Crystal record: MgSc2Se2Te2 (C2)

This crystal was modelled from MgGa2Se2Te2 (C2; itself a constructed crystal) by replacing Ga by Al, then replacing Al by Sc.

How was it computed?
HSE06: hybrid DFT (VASP), gave the structure
r2SCAN: meta-GGA DFT (VASP), relaxed for itself
PET-MAD-S 1.6: machine-learned potential, relaxed for itself

Computing times, on virtual CPUs of a shared Intel Xeon server
Method | k-points | One run
HSE06 (VASP) | 2×2×2 | 8.2 min on 1 CPU
r2SCAN (VASP) | 5×5×6 | 4.7 min on 2 CPUs
HSE03 (VASP) | 3×3×3 | 4.6 min on 8 CPUs
PET-MAD-S 1.6 | n/a | under 1 s on 1 CPU
One run is the wall time to compute the 7-atom cell from scratch, at fixed geometry with those k-points, plus any analysis of its bands, orbitals and charges, which differs between methods. Semilocal runs correct the energies, forces and stresses of HSE06 (VASP) and HSE03 (VASP) for a coarse k-mesh, and a single run's time leaves them out.

Spin-orbit coupling is left out of the properties listed below, though the crystal holds Te. The HSE06 k-mesh is coarse, which can put its gap about 0.1 eV off.

What does the calculation predict?
Property | Method and value
Band gap (eV) | HSE06 gives 2.25, r2SCAN gives 1.74
Formation energy (eV/atom) | HSE06 gives −1.333, r2SCAN gives −1.349, PET-MAD-S 1.6 gives −1.355
Volume per atom (Å³) | HSE06 gives 33.59, r2SCAN gives 33.49, PET-MAD-S 1.6 gives 33.19
Bulk modulus (GPa) | HSE06 gives 21, r2SCAN gives 22, PET-MAD-S 1.6 gives 23
Harmonic-mean electron mass (m_e) | r2SCAN gives 1.304

In HSE06 the gap is indirect; the valence edge is mainly Te p; the conduction edge is mainly Sc d. TASK in the program GPAW has no result, as it didn't converge within the allowed steps.

What is known of its stability?
At 0 K, PBEsol in the program VASP finds no imaginary vibration at the zone centre.

Where are the atoms?
{"space_group": "C2 (No. 5)", "abc_angstrom": [8.627, 12.211, 6.139], "angles": [90, 133.34, 90], "sites": [["Mg", "2a", 0, 0.9945, 0], ["Sc", "2a", 0, 0.4985, 0], ["Sc", "2b", 0, 0.2284, 0.5], ["Se", "4c", 0.2578, 0.6141, 0.0159], ["Te", "4c", 0.2612, 0.3591, 0.4942]]}